Relaxed structures from a DFT study of W on Se's site in free-standing monolayer WSe2 (2H) under 2% biaxial tension

They can include metastable forms and reference structures, such as a clean host or a free molecule. Learned potentials proposed many of the starting structures, and made any amorphous part.

A slab (Se71W37, charge -1, net moment 3 μB), relaxed in r2SCAN+rVV10:
108
Lattice="20.191 0 0 -10.0955 17.4859 0 0 0 19" pbc="T T F"
Se 0.001 1.943 7.814
Se 3.402 1.921 7.843
Se 16.791 1.922 7.844
Se -1.681 4.899 7.844
Se 1.682 4.9 7.843
Se -8.375 16.494 7.843
Se 8.375 16.494 7.842
Se 6.743 1.94 7.892
Se 10.096 1.941 7.902
Se 13.449 1.94 7.891
Se 5.049 4.858 7.888
Se 8.415 4.856 7.901
Se 11.777 4.857 7.901
Se 15.143 4.858 7.888
Se -3.368 7.784 7.891
Se 0 7.805 7.881
Se 3.369 7.783 7.891
Se 6.731 7.773 7.901
Se 10.096 7.772 7.904
Se 13.461 7.774 7.901
Se -5.045 10.687 7.902
Se -1.682 10.695 7.898
Se 1.683 10.695 7.898
Se 5.046 10.687 7.902
Se 8.412 10.685 7.901
Se 11.78 10.685 7.901
Se -6.721 13.592 7.892
Se -3.357 13.596 7.899
Se 0 13.6 7.902
Se 3.358 13.596 7.898
Se 6.722 13.591 7.891
Se 10.096 13.599 7.888
Se -5.018 16.498 7.881
Se -1.674 16.51 7.898
Se 1.675 16.51 7.898
Se 5.019 16.498 7.881
W 1.696 2.922 9.464
W 5.05 2.906 9.517
W 8.413 2.912 9.542
W 11.779 2.912 9.541
W 15.142 2.906 9.517
W 18.497 2.922 9.466
W -3.358 5.835 9.517
W 3.359 5.834 9.517
W 6.729 5.828 9.537
W 10.096 5.828 9.543
W 13.463 5.828 9.537
W 0 5.86 9.508
W -5.045 8.744 9.541
W 5.046 8.744 9.541
W 8.413 8.744 9.543
W 11.779 8.744 9.543
W -1.684 8.753 9.535
W 1.684 8.752 9.535
W -6.728 11.659 9.542
W -3.362 11.659 9.544
W 0 11.659 9.543
W 3.363 11.659 9.543
W 6.729 11.659 9.541
W 10.096 11.659 9.537
W -8.404 14.575 9.517
W -5.04 14.566 9.535
W -1.68 14.571 9.544
W 1.681 14.571 9.543
W 5.041 14.566 9.535
W 8.405 14.574 9.517
W -6.702 17.47 9.508
W -3.356 17.482 9.535
W 0.001 17.483 9.544
W 3.357 17.483 9.535
W 6.703 17.47 9.508
W 10.095 17.47 9.463
W 0.003 1.94 11.13
Se 3.324 1.932 11.145
Se 16.868 1.931 11.145
Se -1.652 4.827 11.145
Se 1.652 4.827 11.145
Se -8.424 16.557 11.144
Se 8.424 16.556 11.144
Se 6.72 1.942 11.175
Se 10.096 1.942 11.183
Se 13.472 1.942 11.175
Se 5.035 4.85 11.163
Se 15.157 4.85 11.163
Se 8.409 4.856 11.182
Se 11.783 4.856 11.181
Se -3.358 7.763 11.175
Se 0 7.778 11.171
Se 3.359 7.762 11.175
Se 6.727 7.769 11.181
Se 10.096 7.772 11.184
Se 13.464 7.769 11.181
Se -5.046 10.687 11.183
Se -1.682 10.686 11.184
Se 1.683 10.686 11.184
Se 5.047 10.686 11.183
Se 8.414 10.69 11.181
Se 11.777 10.69 11.181
Se -6.735 13.611 11.175
Se -3.364 13.6 11.184
Se 0.001 13.6 11.186
Se 3.365 13.6 11.184
Se 6.735 13.61 11.175
Se 10.096 13.616 11.162
Se -5.041 16.511 11.171
Se -1.682 16.514 11.184
Se 1.683 16.514 11.184
Se 5.042 16.511 11.171

A slab (Se71W37, charge -1, net moment 3 μB), relaxed in HSE06:
108
Lattice="20.1177 0 0 -10.0589 17.4225 0 0 0 19" pbc="T T F"
Se 0 1.935 7.819
Se 3.388 1.915 7.838
Se 16.73 1.916 7.838
Se -1.676 4.879 7.838
Se 1.677 4.88 7.838
Se -8.347 16.434 7.838
Se 8.348 16.434 7.838
Se 6.717 1.933 7.886
Se 10.059 1.934 7.896
Se 13.402 1.933 7.886
Se 5.031 4.84 7.883
Se 8.384 4.838 7.896
Se 11.734 4.838 7.895
Se 15.087 4.84 7.883
Se 6.706 7.744 7.896
Se 10.059 7.743 7.899
Se 13.412 7.745 7.895
Se -3.356 7.753 7.886
Se 0 7.773 7.874
Se 3.357 7.753 7.886
Se -5.028 10.647 7.896
Se 5.028 10.647 7.896
Se 8.381 10.646 7.896
Se 11.737 10.646 7.896
Se -1.677 10.655 7.892
Se 1.677 10.655 7.892
Se -6.698 13.542 7.886
Se -3.346 13.546 7.892
Se 3.347 13.546 7.892
Se 6.699 13.542 7.886
Se 10.059 13.548 7.883
Se 0 13.55 7.895
Se -5.003 16.439 7.874
Se 5.003 16.439 7.874
Se -1.669 16.45 7.892
Se 1.67 16.45 7.892
W 1.692 2.912 9.452
W 5.031 2.897 9.51
W 8.382 2.901 9.533
W 11.736 2.901 9.532
W 15.088 2.897 9.509
W 18.427 2.912 9.453
W -3.347 5.811 9.509
W 0 5.835 9.497
W 3.348 5.811 9.51
W 6.705 5.806 9.529
W 10.059 5.806 9.535
W 13.414 5.806 9.528
W -5.027 8.712 9.532
W -1.677 8.719 9.525
W 1.678 8.719 9.525
W 5.028 8.712 9.533
W 8.382 8.711 9.535
W 11.737 8.711 9.535
W -6.704 11.616 9.533
W -3.35 11.616 9.534
W 0 11.617 9.533
W 3.351 11.616 9.534
W 6.704 11.616 9.532
W 10.059 11.616 9.529
W -8.376 14.521 9.51
W -5.022 14.513 9.525
W -1.674 14.517 9.533
W 1.675 14.517 9.533
W 5.023 14.514 9.525
W 8.377 14.521 9.509
W -6.681 17.408 9.498
W -3.345 17.419 9.525
W 0 17.419 9.534
W 3.346 17.419 9.525
W 6.682 17.408 9.497
W 10.059 17.405 9.452
Se 3.309 1.925 11.131
Se 16.809 1.925 11.131
Se -1.645 4.806 11.131
Se 1.645 4.807 11.131
Se -8.395 16.498 11.131
Se 8.395 16.497 11.131
W 0.002 1.935 11.181
Se 6.695 1.934 11.162
Se 10.059 1.934 11.171
Se 13.424 1.934 11.162
Se 5.017 4.832 11.152
Se 8.379 4.838 11.17
Se 11.74 4.838 11.169
Se 15.102 4.831 11.151
Se -3.346 7.733 11.162
Se 0 7.747 11.157
Se 3.347 7.734 11.162
Se 6.703 7.74 11.17
Se 10.059 7.743 11.172
Se 13.416 7.74 11.169
Se -5.028 10.647 11.171
Se -1.676 10.646 11.17
Se 1.676 10.646 11.17
Se 5.029 10.647 11.171
Se 8.383 10.651 11.17
Se 11.735 10.651 11.17
Se -6.71 13.561 11.162
Se -3.353 13.551 11.171
Se 0 13.55 11.172
Se 3.353 13.551 11.17
Se 6.711 13.561 11.162
Se 10.059 13.565 11.152
Se -5.025 16.452 11.158
Se -1.676 16.454 11.171
Se 1.677 16.454 11.17
Se 5.026 16.452 11.157

A slab (Se71W37, charge -2, net moment 2 μB), relaxed in r2SCAN+rVV10:
108
Lattice="20.191 0 0 -10.0955 17.4859 0 0 0 19" pbc="T T F"
Se 1.709 5.085 7.73
Se 8.231 16.379 7.731
Se 3.41 1.928 7.916
Se 5.075 4.871 7.919
Se -0.015 7.834 7.921
Se 6.753 7.776 7.918
Se 3.384 7.864 7.882
Se 1.655 10.727 7.919
Se 5.029 10.698 7.904
Se 8.421 10.665 7.918
Se 6.661 13.539 7.882
Se 3.317 13.605 7.919
Se 10.098 13.571 7.918
Se -8.377 16.483 7.915
Se 4.988 16.498 7.921
Se 0.098 1.887 7.989
Se 10.111 1.945 7.976
Se 13.49 1.939 7.966
Se 16.899 1.921 7.969
Se 6.738 1.952 7.968
Se -1.626 4.806 7.969
Se 8.447 4.849 7.952
Se 11.821 4.841 7.975
Se 15.202 4.824 7.988
Se -3.346 7.749 7.966
Se 13.497 7.743 7.975
Se 10.13 7.752 7.95
Se -5.041 10.673 7.976
Se -1.703 10.709 7.955
Se 11.802 10.661 7.952
Se -6.733 13.589 7.968
Se -3.386 13.612 7.979
Se -0.035 13.621 7.955
Se -5.046 16.514 7.976
Se -1.702 16.529 7.979
Se 1.654 16.522 7.955
W 1.825 3.235 9.42
W 9.891 17.204 9.42
W 0.076 5.878 9.533
W 3.376 5.932 9.506
W 1.693 8.79 9.55
W 5.059 8.773 9.547
W 6.711 11.634 9.547
W 5.013 14.541 9.55
W 8.33 14.511 9.506
W 6.727 17.397 9.533
W 6.715 0.013 9.621
W 10.087 0.001 9.613
W -1.557 2.843 9.636
W 5.037 2.933 9.573
W 8.422 2.92 9.607
W 11.808 2.902 9.615
W 15.194 2.867 9.607
W -3.298 5.81 9.607
W 6.751 5.843 9.564
W 10.123 5.82 9.599
W 13.506 5.803 9.617
W -5.021 8.724 9.615
W 8.428 8.735 9.567
W 11.8 8.725 9.599
W -1.684 8.767 9.592
W 10.094 11.633 9.563
W 13.461 11.648 9.606
W -3.369 11.665 9.613
W -0.014 11.677 9.588
W 3.348 11.668 9.559
W -5.066 14.58 9.621
W -1.7 14.583 9.614
W 1.66 14.576 9.588
W 11.757 14.572 9.572
W -6.713 17.476 9.617
W 3.345 17.477 9.592
W 0.609 1.594 10.777
Se 10.105 1.947 11.25
Se 13.499 1.919 11.249
Se 16.938 1.855 11.223
Se 3.284 1.991 11.233
Se 6.707 1.976 11.24
Se -1.549 4.806 11.222
Se 11.807 4.847 11.249
Se 15.215 4.817 11.244
Se 5.034 4.909 11.176
Se 8.417 4.872 11.229
Se 1.738 4.983 11.195
Se -3.325 7.752 11.249
Se 0.026 7.799 11.196
Se 3.381 7.826 11.186
Se 6.733 7.784 11.199
Se 10.103 7.768 11.228
Se 13.484 7.753 11.249
Se -5.046 10.677 11.25
Se -1.679 10.697 11.242
Se 1.681 10.704 11.212
Se 5.038 10.693 11.197
Se 8.404 10.678 11.198
Se 11.768 10.676 11.228
Se -6.769 13.605 11.24
Se -0.01 13.607 11.24
Se 3.35 13.594 11.212
Se 6.692 13.561 11.186
Se 10.044 13.587 11.175
Se 8.333 16.406 11.194
Se 1.675 16.507 11.242
Se 5.038 16.48 11.196
Se -8.494 16.56 11.233
Se -3.382 13.606 11.256
Se -5.054 16.519 11.27
Se -1.695 16.527 11.256

A slab (Se71W37, charge -2, net moment 2 μB), relaxed in HSE06:
108
Lattice="20.1177 0 0 -10.0589 17.4225 0 0 0 19" pbc="T T F"
Se 1.703 5.073 7.733
Se 8.193 16.314 7.733
Se 3.397 1.919 7.923
Se 5.055 4.851 7.921
Se 6.728 7.747 7.916
Se 10.093 7.723 7.948
Se -0.016 7.806 7.92
Se 3.371 7.838 7.88
Se 8.39 10.626 7.916
Se 1.648 10.688 7.917
Se 5.01 10.658 7.902
Se 6.633 13.487 7.88
Se 10.062 13.522 7.92
Se 3.304 13.555 7.917
Se -8.346 16.424 7.923
Se 4.968 16.437 7.92
Se 0.097 1.879 7.995
Se 6.715 1.942 7.967
Se 10.075 1.936 7.975
Se 13.441 1.932 7.965
Se 16.837 1.914 7.967
Se -1.622 4.789 7.966
Se 8.416 4.83 7.951
Se 11.777 4.823 7.972
Se 15.146 4.806 7.987
Se -3.335 7.72 7.965
Se 13.447 7.715 7.972
Se -5.022 10.633 7.975
Se 11.76 10.623 7.951
Se -1.697 10.668 7.953
Se -6.707 13.539 7.967
Se -3.372 13.559 7.978
Se -0.034 13.57 7.954
Se -5.021 16.449 7.975
Se -1.693 16.466 7.978
Se 1.648 16.461 7.954
W 1.809 3.227 9.421
W 9.846 17.145 9.42
W 0.073 5.86 9.529
W 3.366 5.916 9.502
W 5.041 8.741 9.541
W 1.686 8.76 9.545
W 6.686 11.59 9.542
W 4.991 14.486 9.545
W 8.295 14.453 9.502
W 6.697 17.333 9.529
W 6.697 0.01 9.618
W 10.052 0 9.608
W -1.559 2.837 9.626
W 5.024 2.921 9.57
W 8.392 2.908 9.602
W 11.765 2.892 9.61
W 15.138 2.857 9.603
W -3.288 5.788 9.603
W 6.727 5.822 9.559
W 10.086 5.797 9.594
W 13.454 5.783 9.612
W -5.005 8.692 9.61
W -1.678 8.734 9.587
W 8.396 8.703 9.562
W 11.758 8.692 9.594
W -3.356 11.621 9.608
W -0.014 11.633 9.583
W 3.334 11.626 9.554
W 10.057 11.589 9.559
W 13.412 11.604 9.602
W -5.043 14.521 9.618
W -1.692 14.528 9.61
W 1.654 14.522 9.583
W 11.717 14.514 9.57
W -6.675 17.404 9.616
W 3.332 17.412 9.587
W 0.615 1.58 10.783
Se 16.874 1.847 11.215
Se 10.069 1.939 11.242
Se 13.449 1.912 11.241
Se 3.275 1.986 11.222
Se 6.686 1.967 11.234
Se -1.545 4.79 11.215
Se 11.763 4.829 11.241
Se 15.157 4.8 11.236
Se 5.014 4.892 11.167
Se 8.386 4.854 11.221
Se 1.732 4.973 11.187
Se -3.314 7.723 11.241
Se 10.066 7.739 11.219
Se 13.434 7.724 11.241
Se 0.025 7.772 11.188
Se 3.369 7.8 11.179
Se 6.708 7.756 11.19
Se -5.027 10.637 11.242
Se 8.373 10.638 11.19
Se 11.725 10.636 11.221
Se -1.672 10.657 11.235
Se 1.675 10.665 11.204
Se 5.019 10.653 11.189
Se 3.337 13.543 11.204
Se 6.664 13.508 11.179
Se 10.006 13.537 11.167
Se -6.742 13.552 11.234
Se -3.366 13.553 11.25
Se -0.009 13.556 11.232
Se 8.295 16.339 11.188
Se 1.67 16.446 11.235
Se 5.018 16.418 11.188
Se -8.465 16.496 11.222
Se -1.685 16.465 11.25
Se -5.026 16.452 11.267

A slab (Se71W37, charge +2), relaxed in HSE06:
108
Lattice="20.1177 0 0 -10.0589 17.4225 0 0 0 19" pbc="T T F"
Se 0 1.936 7.748
Se 3.397 1.897 7.906
Se 16.724 1.898 7.908
Se 5.031 4.84 7.949
Se 15.087 4.841 7.949
Se -1.664 4.895 7.908
Se 1.664 4.896 7.906
Se 0 7.8 7.94
Se 10.059 13.549 7.949
Se -8.327 16.437 7.907
Se -4.98 16.426 7.94
Se 4.981 16.426 7.94
Se 8.328 16.437 7.907
Se 6.721 1.935 7.958
Se 10.059 1.937 7.965
Se 13.398 1.935 7.957
Se 8.385 4.841 7.963
Se 11.733 4.841 7.963
Se 6.709 7.745 7.963
Se 10.059 7.743 7.964
Se 13.41 7.745 7.963
Se -3.359 7.756 7.958
Se 3.36 7.756 7.958
Se -5.03 10.646 7.965
Se 5.031 10.646 7.965
Se 8.383 10.644 7.963
Se 11.736 10.644 7.963
Se -1.679 10.659 7.964
Se 1.68 10.659 7.965
Se -6.698 13.538 7.958
Se -3.343 13.542 7.965
Se 3.344 13.542 7.965
Se 6.699 13.538 7.957
Se 0 13.551 7.967
Se -1.664 16.451 7.965
Se 1.665 16.451 7.965
W 0.001 0.051 9.497
W -1.631 2.878 9.5
W 1.634 2.879 9.496
W 10.059 0.004 9.609
W 5.022 2.899 9.579
W 8.384 2.906 9.605
W 11.734 2.906 9.604
W 15.096 2.899 9.579
W -3.345 5.803 9.579
W 3.346 5.803 9.579
W 6.702 5.805 9.599
W 10.059 5.81 9.605
W 13.417 5.805 9.599
W 0 5.85 9.553
W -1.678 8.72 9.599
W 1.679 8.72 9.599
W 5.032 8.711 9.605
W 8.385 8.71 9.605
W 11.734 8.71 9.605
W 15.086 8.711 9.604
W -3.356 11.613 9.609
W 0 11.618 9.609
W 3.357 11.613 9.609
W 6.707 11.613 9.605
W 10.059 11.62 9.599
W 13.411 11.613 9.605
W -8.382 14.528 9.579
W -5.023 14.513 9.599
W -1.674 14.517 9.609
W 1.675 14.517 9.609
W 5.023 14.513 9.599
W 8.383 14.527 9.579
W -6.669 17.401 9.553
W -3.344 17.42 9.599
W 3.345 17.42 9.599
W 6.67 17.402 9.553
W 0.005 1.935 11.115
Se 3.314 1.912 11.188
Se 6.696 1.938 11.234
Se 10.059 1.941 11.249
Se 13.423 1.938 11.234
Se 16.804 1.912 11.188
Se -1.636 4.818 11.189
Se 1.636 4.817 11.188
Se 5.017 4.832 11.228
Se 8.379 4.842 11.244
Se 11.739 4.842 11.244
Se 15.101 4.832 11.228
Se -3.349 7.733 11.234
Se 3.35 7.733 11.234
Se 6.706 7.739 11.244
Se 10.059 7.743 11.248
Se 13.412 7.739 11.244
Se 0 7.756 11.231
Se -5.033 10.645 11.249
Se -1.678 10.648 11.248
Se 1.679 10.648 11.248
Se 5.034 10.645 11.249
Se 8.387 10.649 11.244
Se 11.732 10.649 11.244
Se -3.353 13.548 11.248
Se 3.354 13.548 11.248
Se -6.713 13.559 11.234
Se 6.714 13.559 11.234
Se 10.059 13.565 11.228
Se -5.018 16.448 11.231
Se 5.019 16.449 11.231
Se -8.381 16.501 11.188
Se -1.674 16.456 11.248
Se 1.675 16.456 11.248
Se 8.382 16.5 11.188
Se 0 13.551 11.252

A slab (Se71W37, charge +1, net moment 1 μB), relaxed in HSE06:
108
Lattice="20.1177 0 0 -10.0589 17.4225 0 0 0 19" pbc="T T F"
Se 1.705 5.064 7.744
Se 8.202 16.318 7.744
Se 3.457 1.912 7.843
Se -8.31 16.376 7.843
Se 8.427 4.832 7.95
Se 5.082 4.869 7.902
Se 6.738 7.749 7.916
Se 10.097 7.721 7.95
Se -0.019 7.797 7.932
Se 3.379 7.837 7.879
Se 8.393 10.616 7.916
Se 11.764 10.612 7.95
Se 1.649 10.683 7.925
Se 5.014 10.656 7.904
Se 6.638 13.482 7.879
Se 10.06 13.491 7.902
Se 3.308 13.556 7.925
Se 4.973 16.444 7.932
Se 10.076 1.94 7.976
Se 13.432 1.937 7.973
Se 16.811 1.928 7.96
Se 6.725 1.958 7.964
Se -1.647 4.803 7.96
Se 11.774 4.826 7.976
Se 15.128 4.817 7.991
Se -3.344 7.725 7.973
Se 13.443 7.717 7.976
Se -5.024 10.63 7.976
Se -1.7 10.666 7.961
Se -6.716 13.523 7.963
Se -3.378 13.56 7.977
Se -0.035 13.571 7.959
Se -5.029 16.454 7.964
Se -1.697 16.472 7.977
Se 1.648 16.465 7.961
Se 0.094 1.882 8.098
W 1.923 3.192 9.364
W 9.933 17.065 9.364
W 0.042 5.839 9.539
W 3.397 5.904 9.499
W 5.047 8.737 9.545
W 6.693 11.587 9.545
W 8.321 14.432 9.499
W 6.7 17.37 9.539
W 3.337 0.009 9.576
W 6.679 0.022 9.61
W 10.047 0.008 9.615
W -1.63 2.877 9.643
W 5.021 2.944 9.561
W 8.398 2.914 9.608
W 11.758 2.897 9.619
W 15.129 2.87 9.615
W -3.303 5.789 9.615
W 6.737 5.821 9.562
W 10.087 5.799 9.601
W 13.444 5.789 9.622
W -5.012 8.695 9.619
W -1.68 8.729 9.598
W 1.69 8.746 9.552
W 8.403 8.699 9.568
W 11.756 8.691 9.601
W -3.366 11.621 9.615
W -0.016 11.632 9.591
W 3.34 11.622 9.561
W 10.062 11.581 9.562
W 13.41 11.596 9.607
W -5.062 14.531 9.61
W -1.701 14.533 9.613
W 1.654 14.524 9.591
W 5.006 14.489 9.552
W 11.696 14.506 9.561
W 3.336 17.416 9.598
W 0.553 1.616 10.664
Se 16.838 1.86 11.244
Se 3.265 1.967 11.22
Se 6.68 1.976 11.231
Se -1.574 4.813 11.244
Se 1.749 4.938 11.152
Se 5.032 4.899 11.176
Se 8.392 4.855 11.233
Se 10.068 7.738 11.232
Se 0.026 7.762 11.198
Se 3.378 7.79 11.184
Se 6.716 7.756 11.198
Se 5.025 10.65 11.196
Se 8.376 10.632 11.198
Se 11.726 10.631 11.233
Se -1.677 10.659 11.244
Se 1.677 10.66 11.211
Se 3.342 13.544 11.211
Se 6.678 13.505 11.184
Se 10.008 13.519 11.176
Se -6.754 13.553 11.231
Se -0.015 13.559 11.24
Se 8.333 16.342 11.152
Se 1.666 16.449 11.244
Se 5.026 16.422 11.198
Se -8.453 16.515 11.22
Se -5.065 16.475 11.241
Se 10.066 1.941 11.255
Se 13.439 1.916 11.254
Se 11.757 4.832 11.256
Se 15.136 4.812 11.253
Se -3.322 7.729 11.254
Se 13.429 7.728 11.256
Se -5.031 10.638 11.255
Se -3.381 13.563 11.251
Se -1.701 16.472 11.251

A slab (Se71W37, charge +1, net moment 1 μB), relaxed in HSE06:
108
Lattice="20.1177 0 0 -10.0589 17.4225 0 0 0 19" pbc="T T F"
Se 0 1.936 7.838
Se 3.406 1.902 7.823
Se 16.715 1.903 7.824
Se -1.673 4.899 7.825
Se 1.674 4.903 7.823
Se -8.327 16.426 7.823
Se 8.327 16.426 7.823
Se 6.723 1.934 7.882
Se 10.059 1.934 7.891
Se 13.395 1.934 7.881
Se 5.036 4.843 7.877
Se 8.387 4.84 7.884
Se 11.732 4.84 7.884
Se 15.083 4.843 7.877
Se 6.709 7.747 7.883
Se 10.06 7.743 7.885
Se 13.41 7.747 7.884
Se -3.36 7.759 7.881
Se 0 7.775 7.887
Se 3.361 7.76 7.881
Se -5.027 10.648 7.891
Se 5.028 10.648 7.89
Se 8.381 10.643 7.883
Se 11.738 10.643 7.884
Se -1.677 10.655 7.894
Se 1.677 10.655 7.893
Se -6.696 13.537 7.882
Se -3.346 13.547 7.894
Se 3.346 13.547 7.893
Se 6.696 13.537 7.88
Se 10.06 13.544 7.877
Se 0 13.551 7.899
Se -5.001 16.439 7.888
Se 5.002 16.439 7.887
Se -1.669 16.451 7.894
Se 1.669 16.451 7.893
W 1.751 2.947 9.44
W 18.372 2.944 9.446
W 10.058 17.338 9.44
W 6.715 0.003 9.529
W 10.059 0 9.535
W 13.403 0.002 9.529
W 5.035 2.898 9.508
W 8.385 2.906 9.528
W 11.734 2.906 9.528
W 15.082 2.898 9.507
W -3.35 5.816 9.508
W 0 5.817 9.497
W 3.352 5.816 9.507
W 6.71 5.81 9.52
W 10.059 5.808 9.525
W 13.409 5.81 9.52
W -1.683 8.718 9.529
W 1.683 8.718 9.528
W 5.033 8.712 9.527
W 8.384 8.711 9.525
W 11.735 8.711 9.525
W 15.086 8.712 9.528
W -3.353 11.615 9.535
W 0 11.615 9.537
W 3.353 11.615 9.535
W 6.707 11.612 9.527
W 10.059 11.611 9.52
W 13.411 11.612 9.528
W -8.374 14.517 9.508
W -5.027 14.51 9.529
W -1.676 14.519 9.538
W 1.677 14.519 9.537
W 5.027 14.51 9.528
W 8.374 14.516 9.507
W -6.697 17.418 9.497
W 6.698 17.418 9.497
W 0.008 1.932 10.947
Se 3.343 1.928 11.144
Se 16.774 1.929 11.145
Se -1.665 4.835 11.145
Se 1.667 4.837 11.142
Se 5.029 4.84 11.148
Se 15.09 4.839 11.147
Se 10.059 13.552 11.147
Se -8.381 16.468 11.145
Se 8.38 16.465 11.142
Se 6.704 1.942 11.165
Se 10.06 1.94 11.171
Se 13.415 1.941 11.164
Se 8.383 4.843 11.165
Se 11.736 4.843 11.165
Se -3.356 7.738 11.164
Se 0 7.743 11.156
Se 3.357 7.739 11.164
Se 6.709 7.741 11.165
Se 10.059 7.743 11.165
Se 13.409 7.741 11.165
Se -5.033 10.645 11.171
Se -1.678 10.646 11.176
Se 1.679 10.646 11.175
Se 5.034 10.645 11.17
Se 8.386 10.646 11.165
Se 11.732 10.646 11.165
Se -3.354 13.55 11.176
Se 3.355 13.55 11.175
Se 6.712 13.55 11.163
Se -6.712 13.55 11.165
Se 0 13.551 11.177
Se -5.03 16.455 11.156
Se -1.676 16.457 11.176
Se 1.677 16.457 11.176
Se 5.03 16.455 11.155

A slab (Se71W37, net moment 2 μB), relaxed in HSE06:
108
Lattice="20.1177 0 0 -10.0589 17.4225 0 0 0 19" pbc="T T F"
Se -0.003 1.937 7.816
Se 3.393 1.91 7.838
Se 16.732 1.917 7.846
Se 1.676 4.898 7.816
Se -8.34 16.433 7.843
Se 8.333 16.427 7.817
Se 6.718 1.935 7.893
Se 10.061 1.935 7.904
Se 13.404 1.936 7.895
Se 5.036 4.842 7.883
Se 8.39 4.838 7.897
Se 11.739 4.838 7.902
Se 15.092 4.838 7.896
Se -1.675 4.878 7.85
Se 6.71 7.746 7.892
Se 10.064 7.741 7.9
Se 13.416 7.742 7.903
Se -3.357 7.751 7.895
Se -0.001 7.774 7.881
Se 3.359 7.757 7.884
Se -5.028 10.646 7.905
Se 5.028 10.649 7.894
Se 8.383 10.644 7.893
Se 11.74 10.643 7.898
Se -1.681 10.656 7.901
Se 1.674 10.657 7.894
Se -6.698 13.541 7.894
Se 3.342 13.547 7.893
Se 6.698 13.54 7.884
Se 10.061 13.545 7.884
Se -3.352 13.55 7.905
Se -0.006 13.554 7.903
Se -5.013 16.446 7.901
Se 4.999 16.439 7.877
Se -1.676 16.454 7.904
Se 1.665 16.453 7.899
W 1.712 2.946 9.435
W 10.038 17.378 9.438
W 3.351 0.003 9.51
W 6.709 0.004 9.54
W 10.056 0 9.544
W 5.029 2.902 9.516
W 8.383 2.905 9.54
W 11.738 2.903 9.542
W 15.094 2.893 9.521
W 18.438 2.902 9.467
W -3.341 5.809 9.522
W 0.009 5.825 9.497
W 3.348 5.812 9.507
W 6.709 5.809 9.528
W 10.062 5.806 9.539
W 13.417 5.805 9.539
W -5.027 8.71 9.542
W -1.678 8.717 9.534
W 1.68 8.72 9.526
W 5.031 8.712 9.53
W 8.384 8.711 9.534
W 11.738 8.71 9.54
W -6.706 11.615 9.541
W -3.354 11.617 9.545
W -0.002 11.617 9.54
W 3.351 11.616 9.534
W 6.706 11.614 9.53
W 10.059 11.613 9.529
W -8.38 14.52 9.516
W -5.032 14.515 9.541
W -1.68 14.521 9.545
W 1.673 14.519 9.539
W 5.023 14.512 9.525
W 8.375 14.523 9.508
W 3.346 17.42 9.532
W 6.689 17.405 9.495
W 0.046 1.912 11.104
Se 3.316 1.946 11.146
Se 16.807 1.91 11.141
Se -1.635 4.814 11.14
Se 1.657 4.822 11.141
Se -8.408 16.484 11.143
Se 8.384 16.484 11.138
Se 6.695 1.944 11.173
Se 10.059 1.938 11.18
Se 13.424 1.933 11.172
Se 5.021 4.841 11.152
Se 8.38 4.842 11.175
Se 11.74 4.839 11.179
Se 15.105 4.829 11.164
Se -3.345 7.734 11.174
Se 0.006 7.744 11.158
Se 3.351 7.736 11.161
Se 6.705 7.742 11.17
Se 10.059 7.744 11.176
Se 13.415 7.74 11.18
Se -5.031 10.646 11.182
Se -1.676 10.646 11.179
Se 1.678 10.647 11.174
Se 5.031 10.647 11.17
Se 8.383 10.649 11.17
Se 11.732 10.649 11.176
Se 3.354 13.55 11.173
Se -6.718 13.557 11.174
Se -3.357 13.553 11.184
Se -0.001 13.551 11.18
Se 6.71 13.557 11.161
Se 10.053 13.559 11.153
Se 5.029 16.449 11.157
Se -5.04 16.462 11.166
Se -1.68 16.458 11.184
Se 1.677 16.454 11.178
